Relaxed crystal structures

Ba2GeO3 (R-3m), relaxed in r2SCAN:
{"group": "R-3m", "cell": {"a": 6.037, "c": 41.402}, "sites": [["Ba", "6c", 0, 0, 0.0711], ["Ba", "6c", 0, 0, 0.3155], ["Ge", "6c", 0, 0, 0.3928], ["O", "18h", 0.1489, 0.8511, 0.6307]]}

Ba2GeO3 (P-3), relaxed in r2SCAN:
{"group": "P-3", "cell": {"a": 6.173, "c": 7.129}, "sites": [["Ba", "1a", 0, 0, 0], ["Ba", "1b", 0, 0, 0.5], ["Ba", "2d", "1/3", "2/3", 0.6473], ["Ge", "2d", "1/3", "2/3", 0.1556], ["O", "6g", 0.1196, 0.3748, 0.2839]]}

Ba2GeO3 (P21/c), relaxed in r2SCAN:
{"group": "P2_1/c", "cell": {"a": 5.646, "b": 10.258, "c": 8.228, "beta": 91.67}, "sites": [["Ba", "4e", 0.2644, 0.2871, 0.0503], ["Ba", "4e", 0.2459, 0.5851, 0.6576], ["Ge", "4e", 0.2395, 0.5844, 0.2336], ["O", "4e", 0.5552, 0.6251, 0.2159], ["O", "4e", 0.168, 0.7124, 0.3819], ["O", "4e", 0.2633, 0.4347, 0.3708]]}

Ba2GeO3 (Pnma), relaxed in r2SCAN:
{"group": "Pnma", "cell": {"a": 7.21, "b": 5.981, "c": 10.776}, "sites": [["Ba", "4c", 0.6336, 0.25, 0.4319], ["Ba", "4c", 0.9901, 0.25, 0.7117], ["Ge", "4c", 0.1815, 0.25, 0.4232], ["O", "4c", 0.3043, 0.25, 0.5749], ["O", "8d", 0.3103, 0.015, 0.355]]}

Ba2GeO3 (P21/c), relaxed in r2SCAN:
{"group": "P2_1/c", "cell": {"a": 6.068, "b": 7.174, "c": 12.134, "beta": 119.34}, "sites": [["Ba", "4e", 0.0354, 0.0013, 0.2887], ["Ba", "4e", 0.3266, 0.136, 0.0798], ["Ge", "4e", 0.3283, 0.6788, 0.079], ["O", "4e", 0.1334, 0.6907, 0.6318], ["O", "4e", 0.2372, 0.6852, 0.4321], ["O", "4e", 0.3643, 0.2127, 0.8175]]}

Ba2GeO3 (Pm), relaxed in r2SCAN:
{"group": "Pm", "cell": {"a": 7.701, "b": 5.878, "c": 10.458, "beta": 90.07}, "sites": [["Ba", "1a", 0.66, 0, 0.416], ["Ba", "1b", 0.8708, 0.5, 0.907], ["Ba", "1b", 0.3283, 0.5, 0.5882], ["Ba", "1a", 0.1788, 0, 0.0783], ["Ba", "1a", 1.0049, 0, 0.6847], ["Ba", "1b", 0.5389, 0.5, 0.1834], ["Ba", "1b", 0.0278, 0.5, 0.2959], ["Ba", "1a", 0.5107, 0, 0.7998], ["Ge", "1a", 0.2429, 0, 0.4072], ["Ge", "1b", 0.3025, 0.5, 0.9146], ["Ge", "1b", 0.772, 0.5, 0.5719], ["Ge", "1a", 0.7461, 0, 0.0661], ["O", "1b", 0.5304, 0.5, 0.9145], ["O", "1b", 0.9926, 0.5, 0.6123], ["O", "1a", 0.5188, 0, 0.0717], ["O", "1b", 0.2179, 0.5, 0.0725], ["O", "1b", 0.7189, 0.5, 0.4067], ["O", "1a", 0.8287, 0, 0.9073], ["O", "2c", 0.2177, 0.2583, 0.8371], ["O", "2c", 0.6787, 0.2516, 0.6341], ["O", "2c", 0.8309, 0.2478, 0.1359]]}

Ba2GeO3 (Pnma), relaxed in r2SCAN:
{"group": "Pnma", "cell": {"a": 7.602, "b": 6.039, "c": 9.631}, "sites": [["Ba", "4c", 0.6742, 0.25, 0.3806], ["Ba", "4c", 0.9641, 0.25, 0.6915], ["Ge", "4c", 0.2508, 0.25, 0.4548], ["O", "4c", 0.0181, 0.25, 0.407], ["O", "8d", 0.3301, 0.0129, 0.3528]]}

Ba2GeO3 (P21/c), relaxed in r2SCAN:
{"group": "P2_1/n", "cell": {"a": 5.628, "b": 7.715, "c": 10.387, "beta": 87.08}, "sites": [["Ba", "4e", 0.2359, 0.6625, 0.425], ["Ba", "4e", 0.2446, 1.0153, 0.6844], ["Ge", "4e", 0.2825, 0.2343, 0.3968], ["O", "4e", 0.2576, -0.001, 0.4165], ["O", "4e", 0.2602, 0.3246, 0.5645], ["O", "4e", -0.0141, 0.2926, 0.3474]]}

Ba2GeO3 (P63), relaxed in r2SCAN:
{"group": "P6_3", "cell": {"a": 6.181, "c": 7.06}, "sites": [["Ba", "2a", 0, 0, 0], ["Ba", "2b", "1/3", "2/3", 0.1649], ["Ge", "2b", "1/3", "2/3", 0.6573], ["O", "6c", 0.1111, 0.3723, 0.7796]]}

Ba2GeO3 (P213), relaxed in r2SCAN:
{"group": "P2_13", "cell": {"a": 8.102}, "sites": [["Ba", "4a", 0.2288, 0.2288, 0.2288], ["Ba", "4a", 0.7251, 0.7251, 0.7251], ["Ge", "4a", -0.0135, -0.0135, -0.0135], ["O", "12b", 0.2126, 0.9557, -0.0102]]}

Ba2GeO3 (P21/m), relaxed in r2SCAN:
{"group": "P2_1/m", "cell": {"a": 5.522, "b": 5.529, "c": 7.948, "beta": 108.56}, "sites": [["Ba", "2e", 0.0824, 0.25, 0.6992], ["Ba", "2e", 0.4062, 0.25, 0.2995], ["Ge", "2e", 0.7838, 0.25, 0.0312], ["O", "2a", 0, 0, 0], ["O", "2e", 0.6146, 0.25, 0.6256], ["O", "2e", 0.9009, 0.25, 0.2817]]}

Ba2GeO3 (P21/c), relaxed in r2SCAN+rVV10:
{"group": "P2_1/c", "cell": {"a": 6.033, "b": 7.129, "c": 12.078, "beta": 119.36}, "sites": [["Ba", "4e", 0.0366, 0.0026, 0.2893], ["Ba", "4e", 0.3273, 0.1366, 0.0804], ["Ge", "4e", 0.3282, 0.6778, 0.0792], ["O", "4e", 0.1337, 0.691, 0.6326], ["O", "4e", 0.2343, 0.6855, 0.4316], ["O", "4e", 0.3642, 0.2108, 0.8178]]}
